Relaxed point defects in GeCuPSe (Pca21)

Each is one defect in a periodic cell, named by the atoms that it adds and removes. Nearby atoms may have rearranged, and its site needn't be the most stable one. Unless it was free, the lattice is the bulk crystal's, which may come from another functional.

Cu in place of one P atom (Cu17Ge16P15Se16, charge -2), loosely relaxed in r2SCAN:
64
Lattice="-6.6342 -7.7348 6.323 6.6342 -7.7348 6.323 -6.6342 7.7348 6.323" pbc="T T T"
Se 0.424 -2.859 2.44
Ge -0.613 -0.771 3.144
P -3.898 -6.708 5.487
P -0.593 -1.104 5.525
P -3.84 1.001 5.485
Se -0.454 -4.853 5.562
Se -3.817 -2.932 5.588
Ge 0.576 -6.844 6.284
Cu 3.877 -4.984 6.254
Cu -6.125 -2.772 6.315
Ge -2.762 -0.939 6.301
Ge -6.058 0.924 6.265
Cu -2.728 2.721 6.322
Ge -6.119 -6.727 6.397
Cu -2.753 -5.014 6.362
Cu 0.55 -2.783 6.384
Cu -6.097 5.031 6.375
Se 0.404 -10.651 8.708
P 3.801 -8.88 8.695
P -2.843 -8.612 8.705
Cu -6.121 -6.71 8.682
P 0.555 -6.729 8.675
Se 3.792 -4.92 8.653
Se -2.655 -4.747 8.745
Se -6.112 -2.949 8.709
P -2.77 -1.006 8.671
P -6.077 1.01 8.663
Se -2.89 2.94 8.708
Se 0.578 -2.907 8.763
Ge -0.614 -8.636 9.418
Ge 2.758 -6.929 9.421
Ge -3.982 -6.606 9.439
Ge -7.159 -0.932 9.443
Ge -3.865 0.922 9.439
Cu 2.662 -10.57 9.527
Cu -3.897 -10.394 9.492
Cu -3.815 -2.757 9.489
Ge -0.546 -0.942 9.458
Cu -7.148 2.751 9.487
Cu -0.432 -4.983 9.562
Cu -7.412 -4.705 9.67
Se -0.511 -12.524 11.752
P -0.522 -8.746 11.809
P -3.791 -6.727 11.845
P -7.189 -1.033 11.833
P -0.514 -0.958 11.812
P -3.846 0.982 11.823
Se -3.805 -10.626 11.881
Se -0.473 -4.809 11.929
Se -10.414 -2.911 11.934
Se -3.799 -2.917 11.883
Se -7.044 -4.899 11.956
Ge -2.727 -8.646 12.604
Ge -6.011 -6.947 12.589
Ge -9.419 -0.869 12.636
Ge -2.717 -0.945 12.627
Cu -2.768 -4.977 12.712
Cu -6.075 -2.743 12.67
P -2.726 -8.785 14.992
P -6.075 -6.761 14.965
Se -2.831 -4.854 15.092
Cu -7.231 -5.04 15.714
Ge -3.856 -6.862 15.785
Cu -3.76 -10.525 15.874

Cu in place of one P atom (Cu17Ge16P15Se16, charge -4), loosely relaxed in r2SCAN:
64
Lattice="-6.6342 -7.7348 6.323 6.6342 -7.7348 6.323 -6.6342 7.7348 6.323" pbc="T T T"
Se 0.451 -2.609 2.468
Ge -0.575 -0.435 3.117
P -3.993 -6.74 5.526
P -0.621 -1.044 5.502
P -3.892 1.017 5.47
Se -0.511 -4.836 5.588
Se -3.818 -2.918 5.566
Ge 0.508 -6.874 6.274
Cu -6.137 -2.866 6.329
Ge -2.796 -0.905 6.301
Ge -6.087 0.993 6.319
Cu -2.718 2.729 6.253
Cu -2.795 -5.053 6.404
Cu 3.806 -5.023 6.378
Cu 0.494 -2.746 6.363
Cu -6.142 5.034 6.399
Ge -6.218 -6.693 6.588
Cu -4.815 -5.079 7.872
P -6.085 1.322 8.646
Se 0.466 -10.636 8.699
P 3.854 -8.804 8.679
P 0.544 -6.745 8.662
Se -6.215 -3.366 8.689
Se 0.625 -2.845 8.744
P -2.868 -1.022 8.676
Se -2.829 2.949 8.665
P -2.832 -8.683 8.769
Se 3.96 -4.968 8.774
Se -2.591 -4.841 8.838
Cu -6.884 -5.761 9.339
Ge 2.742 -6.896 9.4
Cu -3.912 -2.842 9.408
Ge -6.952 -0.891 9.378
Ge -3.913 0.987 9.42
Cu -3.863 -10.477 9.544
Cu 2.742 -10.517 9.502
Ge -0.612 -8.656 9.474
Ge -4.142 -6.771 9.499
Ge -0.616 -0.942 9.487
Cu -7.205 3.029 9.509
Cu -0.275 -4.915 9.559
Se -0.608 -12.56 11.756
Se -7.041 -4.963 11.767
Se -3.898 -2.916 11.85
P -7.277 -1.004 11.798
P -0.578 -0.967 11.841
P -3.904 0.988 11.829
Se -3.83 -10.653 11.944
P -0.511 -8.763 11.883
P -3.846 -6.781 11.906
Se -0.529 -4.766 11.911
Se -10.453 -2.896 11.944
Cu -6.205 -2.761 12.631
Ge -2.784 -0.958 12.607
Ge -2.732 -8.673 12.688
Ge -6.067 -6.928 12.665
Cu -2.846 -4.963 12.669
Ge -9.434 -0.862 12.696
P -6.12 -6.759 15.01
P -2.629 -8.744 15.052
Se -2.858 -4.844 15.067
Cu -7.195 -4.992 15.723
Ge -3.859 -6.883 15.802
Cu -3.668 -10.525 15.873

Cu in place of one Ge atom (Cu17Ge15P16Se16, charge -3), relaxed in r2SCAN:
64
Lattice="-6.6342 -7.7348 6.323 6.6342 -7.7348 6.323 -6.6342 7.7348 6.323" pbc="T T T"
Se 0.479 -2.889 2.42
Ge -0.514 -0.837 3.117
P -3.941 -6.714 5.55
P 2.801 -6.721 5.514
P -0.555 -1.011 5.508
P -3.871 1.002 5.482
Se -0.456 -4.822 5.56
Se -3.822 -2.915 5.588
Cu -6.034 -6.889 6.331
Ge 0.579 -6.824 6.258
Cu -2.744 -5.014 6.332
Cu 3.934 -5.007 6.325
Cu -6.161 -2.775 6.312
Ge -2.761 -0.926 6.283
Ge -6.084 0.914 6.266
Cu -2.802 2.733 6.335
Cu -6.109 5.007 6.35
Cu 0.539 -2.729 6.354
P 3.894 -8.758 8.649
P -2.783 -8.733 8.646
P -6.089 -6.712 8.57
P 0.548 -6.705 8.65
Se 0.485 -10.624 8.734
Se -2.833 -4.846 8.735
Se 3.823 -4.828 8.735
Se -6.166 -2.927 8.716
Se 0.473 -2.897 8.731
P -2.771 -1.02 8.671
P -6.093 1.014 8.662
Se -2.845 2.907 8.719
Ge -0.576 -8.635 9.422
Ge -3.959 -6.824 9.442
Ge 2.771 -6.83 9.408
Ge -7.187 -0.932 9.439
Ge -3.875 0.913 9.446
Cu -3.855 -10.463 9.519
Cu 2.789 -10.466 9.518
Cu -0.54 -4.987 9.513
Cu -3.864 -2.753 9.503
Ge -0.577 -0.922 9.543
Cu -7.176 2.751 9.5
Cu -7.143 -5.035 9.568
P -0.549 -8.747 11.816
P -3.858 -6.715 11.834
P -7.17 -1.027 11.819
Se -0.461 -12.57 11.906
Se -3.808 -10.633 11.907
Se -7.127 -4.839 11.947
Se -0.482 -4.817 11.899
Se -10.429 -2.891 11.899
Se -3.832 -2.918 11.891
P -0.504 -0.941 11.868
Ge -2.758 -8.639 12.611
Ge -2.684 -0.947 12.562
Ge -9.409 -0.837 12.564
Ge -6.065 -6.835 12.658
Cu -2.779 -4.981 12.671
Cu -6.093 -2.74 12.685
P -2.777 -8.738 14.996
P -6.096 -6.721 15.035
Se -2.839 -4.833 15.056
Cu -3.86 -10.48 15.831
Ge -3.869 -6.82 15.865
Cu -7.187 -4.981 15.876

Cu in place of one Ge atom (Cu17Ge15P16Se16, charge -1, atomic moments summing to 1.6 μB), relaxed in r2SCAN:
64
Lattice="-6.6342 -7.7348 6.323 6.6342 -7.7348 6.323 -6.6342 7.7348 6.323" pbc="T T T"
Se 0.484 -2.888 2.411
Ge -0.518 -0.845 3.128
P -3.933 -6.704 5.543
P 2.8 -6.716 5.513
P -0.556 -1.028 5.515
P -3.858 1.014 5.492
Se -0.465 -4.828 5.554
Se -3.822 -2.929 5.574
Cu -6.035 -6.862 6.34
Ge 0.571 -6.83 6.267
Cu -2.734 -5.008 6.34
Cu 3.9 -4.966 6.328
Cu -6.143 -2.805 6.311
Ge -2.769 -0.929 6.288
Ge -6.076 0.922 6.273
Cu -2.783 2.751 6.332
Cu -6.12 5.009 6.328
Cu 0.544 -2.753 6.352
P -6.079 -6.717 8.595
Se 0.494 -10.631 8.728
P 3.891 -8.757 8.661
P -2.785 -8.738 8.664
P 0.551 -6.708 8.658
Se -2.832 -4.84 8.74
Se 3.825 -4.822 8.733
Se -6.157 -2.926 8.722
Se 0.476 -2.907 8.731
P -2.771 -1.023 8.672
P -6.089 1.019 8.663
Se -2.834 2.906 8.718
Ge -0.569 -8.642 9.427
Ge 2.776 -6.827 9.419
Ge -7.191 -0.927 9.441
Ge -3.869 0.912 9.445
Cu -3.861 -10.486 9.505
Cu 2.786 -10.473 9.507
Ge -3.941 -6.819 9.457
Cu -0.542 -4.985 9.504
Cu -3.863 -2.757 9.503
Ge -0.569 -0.922 9.516
Cu -7.175 2.757 9.493
Cu -7.151 -5.024 9.559
P -0.546 -8.76 11.824
P -3.861 -6.72 11.844
P -7.181 -1.029 11.829
Se -0.491 -12.589 11.881
Se -3.81 -10.636 11.892
Se -7.113 -4.838 11.94
Se -0.5 -4.81 11.887
Se -10.443 -2.893 11.901
Se -3.823 -2.917 11.891
P -0.503 -0.916 11.859
Ge -2.761 -8.64 12.622
Ge -2.702 -0.938 12.58
Ge -9.419 -0.848 12.587
Ge -6.073 -6.84 12.652
Cu -2.781 -4.98 12.665
Cu -6.087 -2.744 12.676
P -2.783 -8.743 15.008
P -6.094 -6.715 15.031
Se -2.83 -4.825 15.053
Cu -3.865 -10.488 15.833
Ge -3.863 -6.81 15.85
Cu -7.187 -4.964 15.864

Cu in place of one Ge atom (Cu17Ge15P16Se16, charge -2, atomic moments summing to 0.8 μB), relaxed in r2SCAN:
64
Lattice="-6.6342 -7.7348 6.323 6.6342 -7.7348 6.323 -6.6342 7.7348 6.323" pbc="T T T"
Se 0.486 -2.894 2.416
Ge -0.513 -0.846 3.123
P -3.96 -6.669 5.549
P 2.804 -6.738 5.513
P -0.543 -1.022 5.513
P -3.863 1.011 5.489
Se -0.456 -4.824 5.561
Se -3.817 -2.907 5.582
Cu -6.057 -6.889 6.335
Ge 0.576 -6.828 6.265
Cu -2.739 -4.995 6.334
Cu 3.921 -5.003 6.328
Cu -6.142 -2.798 6.307
Ge -2.753 -0.923 6.283
Ge -6.081 0.922 6.269
Cu -2.792 2.749 6.331
Cu -6.107 5.004 6.34
Cu 0.553 -2.749 6.352
P -6.084 -6.723 8.585
Se 0.486 -10.623 8.735
P 3.894 -8.762 8.653
P -2.787 -8.729 8.653
P 0.551 -6.707 8.655
Se -2.83 -4.842 8.737
Se 3.831 -4.831 8.731
Se -6.166 -2.922 8.725
Se 0.48 -2.905 8.731
P -2.771 -1.023 8.668
P -6.089 1.017 8.664
Se -2.833 2.906 8.718
Ge -0.574 -8.636 9.428
Ge 2.776 -6.832 9.414
Ge -7.191 -0.924 9.446
Ge -3.868 0.911 9.446
Cu -3.854 -10.476 9.508
Cu 2.787 -10.473 9.511
Ge -3.948 -6.815 9.452
Cu -0.541 -4.988 9.509
Cu -3.865 -2.755 9.499
Ge -0.576 -0.932 9.533
Cu -7.177 2.753 9.5
Cu -7.14 -5.03 9.565
P -0.535 -8.754 11.825
P -3.859 -6.723 11.842
P -7.194 -1.013 11.83
Se -0.464 -12.568 11.89
Se -3.791 -10.65 11.897
Se -7.119 -4.835 11.943
Se -0.489 -4.809 11.892
Se -10.43 -2.881 11.894
Se -3.856 -2.927 11.887
P -0.516 -0.941 11.861
Ge -2.752 -8.645 12.614
Ge -2.696 -0.972 12.569
Ge -9.439 -0.821 12.574
Ge -6.071 -6.835 12.652
Cu -2.783 -4.981 12.662
Cu -6.111 -2.726 12.688
P -2.782 -8.731 15.002
P -6.1 -6.726 15.032
Se -2.833 -4.829 15.051
Cu -3.856 -10.482 15.824
Ge -3.872 -6.806 15.861
Cu -7.189 -4.981 15.874

Ge in place of one Se atom (Cu16Ge17P16Se15, charge -2), relaxed in r2SCAN:
64
Lattice="-6.6342 -7.7348 6.323 6.6342 -7.7348 6.323 -6.6342 7.7348 6.323" pbc="T T T"
Se 0.483 -2.909 2.414
Ge -0.574 -0.922 3.117
P -3.874 -6.7 5.499
P 2.768 -6.721 5.497
P -0.551 -1.008 5.506
P -3.848 1.014 5.517
Se -0.496 -4.786 5.593
Se -3.773 -2.917 5.551
Ge -6.074 -6.828 6.288
Ge 0.539 -6.811 6.282
Cu -6.049 -2.808 6.336
Ge -2.758 -0.923 6.304
Ge -6.055 0.897 6.336
Cu -2.742 2.756 6.327
Cu -2.776 -4.992 6.37
Cu 3.851 -4.997 6.354
Cu 0.55 -2.716 6.368
Cu -6.093 4.987 6.356
P -2.781 -8.77 8.664
P 3.836 -8.71 8.681
P -6.099 -6.732 8.676
P 0.529 -6.715 8.677
Se 3.869 -4.797 8.738
Ge -6.054 -3.039 8.678
P -2.783 -1.071 8.683
P -6.126 1.028 8.699
Se -2.868 2.894 8.725
Se 0.454 -10.595 8.77
Se -2.823 -4.848 8.756
Se 0.484 -2.892 8.752
Ge -3.88 -6.846 9.44
Ge 2.735 -6.762 9.442
Ge -7.118 -1.051 9.356
Ge -0.56 -0.876 9.432
Ge -3.907 0.885 9.433
Cu -3.867 -10.485 9.523
Cu 2.766 -10.459 9.496
Ge -0.601 -8.592 9.514
Cu -7.139 -4.97 9.498
Cu -0.541 -4.984 9.531
Cu -7.185 2.77 9.545
Cu -3.885 -2.764 9.552
P -3.844 -6.735 11.826
P -7.181 -0.98 11.77
P -0.544 -1.027 11.82
Se -0.498 -12.584 11.873
Se -3.8 -10.631 11.908
P -0.516 -8.803 11.919
Se -7.081 -4.787 11.856
Se -0.479 -4.846 11.917
Se -10.442 -2.906 11.894
Se -3.808 -2.898 11.93
Ge -6.072 -6.796 12.61
Ge -9.372 -0.906 12.593
Ge -2.754 -0.903 12.621
Ge -2.747 -8.648 12.673
Cu -2.776 -4.996 12.675
Cu -6.118 -2.682 12.71
P -2.782 -8.708 15.033
P -6.098 -6.655 14.994
Se -2.833 -4.802 15.051
Cu -3.844 -10.481 15.827
Ge -3.903 -6.784 15.766
Cu -7.222 -4.945 15.809

Ge in place of one Se atom (Cu16Ge17P16Se15, charge -1, atomic moments summing to 0.6 μB), relaxed in r2SCAN:
64
Lattice="-6.6342 -7.7348 6.323 6.6342 -7.7348 6.323 -6.6342 7.7348 6.323" pbc="T T T"
Se 0.486 -2.912 2.414
Ge -0.565 -0.926 3.122
P -3.875 -6.705 5.503
P 2.764 -6.704 5.503
Se -3.781 -2.917 5.546
P -0.556 -1.011 5.512
P -3.854 1.023 5.519
Se -0.497 -4.789 5.585
Ge -6.082 -6.824 6.275
Ge 0.538 -6.803 6.275
Cu -6.051 -2.795 6.33
Ge -2.771 -0.922 6.294
Ge -6.065 0.906 6.325
Cu -2.773 -4.993 6.357
Cu 3.858 -4.988 6.357
Cu 0.545 -2.722 6.367
Cu -2.764 2.758 6.35
Cu -6.098 4.987 6.355
Ge -6.031 -3.043 8.649
P -2.768 -8.763 8.666
P 3.85 -8.711 8.677
P -6.087 -6.738 8.668
P 0.559 -6.688 8.662
Se -2.815 -4.867 8.737
Se 3.878 -4.771 8.74
Se 0.488 -2.903 8.748
P -2.814 -1.049 8.681
P -6.125 1.031 8.696
Se -2.85 2.901 8.739
Se 0.451 -10.6 8.769
Ge -3.877 -6.853 9.449
Ge 2.774 -6.759 9.445
Ge -7.131 -1.036 9.364
Ge -0.573 -0.909 9.435
Ge -3.911 0.913 9.441
Cu -3.865 -10.477 9.523
Cu 2.753 -10.438 9.496
Ge -0.575 -8.584 9.493
Cu -7.128 -4.993 9.528
Cu -0.54 -4.984 9.527
Cu -7.19 2.769 9.535
Cu -3.822 -2.811 9.577
P -3.849 -6.729 11.834
P -7.194 -0.975 11.792
P -0.553 -1.027 11.822
Se -0.498 -12.573 11.873
Se -3.809 -10.636 11.906
P -0.518 -8.79 11.891
Se -7.103 -4.806 11.89
Se -0.489 -4.842 11.91
Se -10.447 -2.899 11.902
Se -3.829 -2.899 11.943
Ge -2.745 -8.656 12.65
Ge -6.073 -6.808 12.608
Ge -9.382 -0.903 12.599
Ge -2.767 -0.898 12.612
Cu -2.776 -4.996 12.687
Cu -6.138 -2.69 12.711
P -2.772 -8.721 15.016
P -6.107 -6.691 14.99
Se -2.848 -4.798 15.065
Cu -3.855 -10.464 15.84
Ge -3.891 -6.8 15.766
Cu -7.198 -4.965 15.812

Ge in place of one P atom (Cu16Ge17P15Se16, charge -1), relaxed in r2SCAN:
64
Lattice="-6.6342 -7.7348 6.323 6.6342 -7.7348 6.323 -6.6342 7.7348 6.323" pbc="T T T"
Se 0.479 -2.922 2.415
Ge -0.544 -0.897 3.112
P 2.789 -6.729 5.506
P -0.558 -1.044 5.501
P -3.853 1.002 5.497
Se -0.475 -4.839 5.577
Se -3.8 -2.923 5.584
Ge -6.072 -6.824 6.285
Ge 0.575 -6.83 6.284
Cu 3.88 -4.992 6.337
Cu -6.097 -2.766 6.345
Ge -2.754 -0.928 6.287
Ge -6.066 0.909 6.276
Cu -2.767 -5.011 6.364
Cu 0.543 -2.753 6.357
Cu -2.794 2.727 6.365
Cu -6.092 4.991 6.356
Se 0.498 -10.653 8.728
P -2.76 -8.75 8.681
P 3.861 -8.79 8.679
P 0.554 -6.741 8.67
Ge -6.165 -6.55 8.71
Se -2.766 -4.824 8.747
Se 3.726 -4.812 8.718
Se -6.156 -2.881 8.737
Se 0.502 -2.911 8.736
P -2.78 -1.029 8.663
P -6.089 1.041 8.662
Se -2.855 2.902 8.741
Ge -0.553 -8.672 9.434
Ge -3.874 -6.809 9.438
Ge 2.768 -6.847 9.433
Ge -7.181 -0.886 9.44
Ge -0.562 -0.929 9.431
Ge -3.881 0.903 9.441
Cu -3.87 -10.467 9.521
Cu 2.767 -10.503 9.526
Cu -0.497 -5.006 9.518
Cu -3.853 -2.766 9.5
Cu -7.179 2.753 9.521
Cu -7.332 -4.778 9.613
Se -0.486 -12.564 11.839
P -0.533 -8.764 11.823
P -3.835 -6.723 11.829
P -7.172 -1.022 11.825
P -0.532 -1.019 11.799
P -10.496 1.012 11.806
Se -3.802 -10.64 11.902
Se -0.48 -4.836 11.897
Se -10.429 -2.911 11.908
Se -3.794 -2.913 11.886
Se -7.13 -4.819 11.969
Ge -2.745 -8.65 12.606
Ge -6.065 -6.844 12.588
Ge -9.386 -0.909 12.614
Ge -2.736 -0.928 12.612
Cu -2.766 -4.991 12.681
Cu -6.066 -2.731 12.677
P -2.756 -8.755 14.988
P -6.088 -6.727 14.975
Se -2.825 -4.833 15.062
Ge -3.867 -6.829 15.76
Cu -7.19 -4.996 15.788
Cu -3.863 -10.451 15.859

Ge in place of one Cu atom (Cu15Ge17P16Se16, charge +1), relaxed in r2SCAN:
64
Lattice="-6.6342 -7.7348 6.323 6.6342 -7.7348 6.323 -6.6342 7.7348 6.323" pbc="T T T"
Se 0.48 -2.893 2.446
Ge -0.564 -0.896 3.139
P -3.883 -6.706 5.507
P 2.749 -6.711 5.523
Se -3.481 -2.861 5.521
P -0.494 -0.984 5.523
P -3.851 1.058 5.504
Se -0.487 -4.838 5.591
Ge -6.012 -3.062 6.14
Ge -6.079 -6.973 6.286
Ge 0.541 -6.845 6.278
Ge -2.67 -0.796 6.323
Ge -6.047 0.975 6.318
Cu -2.75 2.773 6.334
Cu -2.743 -5.055 6.401
Cu 0.545 -2.743 6.357
Cu -6.049 4.924 6.394
Cu 3.653 -4.944 6.474
P -2.78 -8.749 8.669
P 3.869 -8.726 8.655
P -6.086 -6.717 8.658
P 0.537 -6.694 8.663
Se -6.157 -2.875 8.734
Se 0.479 -2.923 8.728
P -2.762 -0.987 8.691
P -6.085 1.053 8.695
Se -2.869 2.946 8.707
Se 0.494 -10.655 8.807
Se -2.845 -4.81 8.752
Se 3.791 -4.788 8.805
Ge -0.559 -8.626 9.42
Ge -3.868 -6.816 9.447
Ge 2.753 -6.807 9.438
Cu -3.868 -10.461 9.52
Cu 2.795 -10.471 9.485
Cu -7.169 -4.99 9.498
Cu -0.555 -4.981 9.525
Cu -3.851 -2.721 9.516
Ge -7.217 -0.861 9.456
Ge -0.536 -0.926 9.452
Ge -3.863 0.95 9.466
Cu -7.182 2.765 9.537
Se -0.799 -12.973 11.791
P -0.586 -8.624 11.817
P -3.812 -6.692 11.833
P -0.536 -1.152 11.832
P -7.198 -1.047 11.837
Se -3.809 -10.618 11.895
Se -7.105 -4.806 11.883
Se -0.478 -4.804 11.903
Se -10.438 -2.891 11.902
Se -3.83 -2.887 11.899
Ge -2.786 -8.629 12.636
Ge -6.03 -6.788 12.584
Ge -9.397 -0.904 12.607
Ge -2.745 -0.906 12.594
Cu -2.76 -4.949 12.679
Cu -6.099 -2.749 12.727
P -2.791 -8.734 15.01
P -6.085 -6.722 14.967
Se -2.821 -4.814 15.061
Ge -3.887 -6.79 15.766
Cu -7.225 -5.012 15.75
Cu -3.894 -10.439 15.855

Se in place of one P atom (Cu40Ge40P39Se41, charge +1), relaxed in r2SCAN:
160
Lattice="0 15.4695 0 6.6342 7.7348 -12.646 -13.2683 7.7348 -6.323" pbc="T T T"
P -2.767 14.446 -16.62
Se -6.074 16.474 -16.646
Se -2.806 18.425 -16.559
Se -6.129 20.31 -16.555
P -2.779 22.201 -16.62
P -6.097 24.234 -16.62
Se -2.821 26.127 -16.551
Se -6.134 28.029 -16.551
Cu -3.848 12.727 -15.772
Ge -7.294 14.445 -15.782
Ge -0.533 14.545 -15.84
Ge -3.714 16.416 -15.778
Cu -0.523 18.224 -15.774
Cu -3.854 20.482 -15.763
Ge -7.191 22.3 -15.848
Ge -0.556 22.29 -15.845
Ge -3.875 24.133 -15.844
Cu -7.172 25.954 -15.774
Cu -0.535 25.955 -15.774
Cu -7.266 18.344 -15.742
P 2.78 16.489 -13.454
P -7.172 22.183 -13.46
P -0.54 22.182 -13.454
P -3.853 24.228 -13.455
P 2.761 24.215 -13.465
Se -0.5 10.654 -13.388
Se -3.817 12.557 -13.384
Se 2.821 12.556 -13.393
P -7.184 14.426 -13.408
P -0.524 14.446 -13.447
P -3.827 16.494 -13.408
Se -7.124 18.379 -13.377
Se -0.498 18.386 -13.384
Se -3.816 20.295 -13.383
Se 2.814 20.275 -13.395
Se -7.126 26.117 -13.389
Ge -9.422 14.547 -12.666
Ge -2.746 14.537 -12.671
Ge 3.868 14.553 -12.687
Ge -6.076 16.383 -12.685
Ge 0.555 16.391 -12.68
Ge -9.399 22.281 -12.693
Ge -2.765 22.292 -12.683
Ge 3.845 22.279 -12.706
Ge -6.08 24.12 -12.687
Ge 0.535 24.123 -12.684
Cu -2.781 10.486 -12.613
Cu 3.824 10.478 -12.628
Cu -6.092 12.707 -12.587
Cu 0.545 12.719 -12.607
Cu -9.413 18.22 -12.615
Cu -2.775 18.24 -12.588
Cu 3.855 18.216 -12.614
Cu -6.095 20.463 -12.61
Cu 0.538 20.459 -12.613
Cu -9.409 25.949 -12.624
P 3.796 6.704 -10.31
P 0.521 8.756 -10.291
P -2.779 14.448 -10.285
P -9.424 14.457 -10.281
P 3.854 14.452 -10.297
P -6.099 16.493 -10.294
P 0.534 16.492 -10.291
P -9.41 22.184 -10.303
P -2.789 22.183 -10.294
P -6.1 24.228 -10.297
Se -2.826 10.648 -10.226
Se 3.777 10.642 -10.248
Se -9.451 10.656 -10.238
Se -6.138 12.562 -10.208
Se 0.495 12.558 -10.221
Se -9.456 18.387 -10.226
Se -2.821 18.384 -10.209
Se 3.811 18.382 -10.226
Se -6.137 20.291 -10.225
Se 0.488 20.295 -10.225
Ge -10.497 24.127 -9.556
Ge -3.876 8.653 -9.523
Ge 2.737 8.652 -9.512
Cu -7.171 10.485 -9.454
Cu -0.541 10.487 -9.451
Cu -10.486 12.718 -9.452
Cu -3.85 12.717 -9.45
Cu 2.78 12.726 -9.458
Ge -7.195 14.56 -9.517
Ge -0.553 14.553 -9.517
Ge -10.514 16.397 -9.519
Ge -3.873 16.386 -9.516
Ge 2.759 16.387 -9.524
Cu -7.17 18.22 -9.454
Cu -10.484 20.459 -9.456
Ge -7.185 22.289 -9.529
Ge -0.567 22.289 -9.517
Cu -0.534 18.22 -9.448
Cu 2.763 20.442 -9.438
Cu -3.856 20.454 -9.449
P -10.467 8.767 -7.159
Se 2.812 4.811 -7.054
P -0.543 6.718 -7.126
P -3.855 8.755 -7.132
P 2.777 8.755 -7.125
Se -7.124 10.65 -7.067
Se -0.496 10.653 -7.066
Se -3.813 12.549 -7.064
Se 2.825 12.549 -7.072
Se -10.443 12.558 -7.063
P -7.173 14.45 -7.128
P -0.535 14.449 -7.128
P -10.491 16.497 -7.13
P -3.858 16.487 -7.126
P 2.782 16.486 -7.135
Se -7.129 18.389 -7.068
Se -0.496 18.389 -7.062
Se -10.451 20.292 -7.063
Se -3.816 20.287 -7.062
P -7.172 22.187 -7.136
Ge -12.733 8.675 -6.556
Ge -2.771 6.816 -6.361
Ge -6.08 8.652 -6.36
Ge 0.546 8.658 -6.359
Ge -2.767 14.548 -6.369
Ge -9.4 14.561 -6.363
Ge -12.719 16.398 -6.363
Ge -6.089 16.39 -6.36
Ge 0.55 16.392 -6.37
Ge -9.398 22.287 -6.373
Cu 0.531 4.993 -6.283
Cu -9.401 10.491 -6.302
Cu -2.777 10.483 -6.294
Cu -12.715 12.746 -6.297
Cu -6.09 12.726 -6.294
Cu 0.548 12.722 -6.298
Cu -9.408 18.222 -6.294
Cu -2.78 18.218 -6.293
Cu -12.731 20.464 -6.298
Cu -6.095 20.464 -6.292
P -2.783 6.718 -3.973
P -6.092 8.752 -3.969
P 0.531 8.755 -3.969
P -2.787 14.447 -3.981
P -6.1 16.492 -3.971
P 0.535 16.485 -3.978
Se -6.13 4.816 -3.904
Se 0.498 4.823 -3.896
Se -2.821 10.652 -3.907
Se 0.503 12.545 -3.91
Se -6.139 12.559 -3.906
Se -2.818 18.382 -3.905
Ge -0.559 6.819 -3.2
Ge -3.865 8.658 -3.199
Ge -0.556 14.536 -3.23
Ge -3.874 16.388 -3.21
Cu -0.533 2.749 -3.131
Cu -3.847 4.985 -3.135
Cu -0.538 10.483 -3.129
Cu -3.854 12.719 -3.136
P -0.541 6.728 -0.812
P -0.557 14.431 -0.832
Se -0.526 2.957 -0.739
Se -0.5 10.658 -0.743
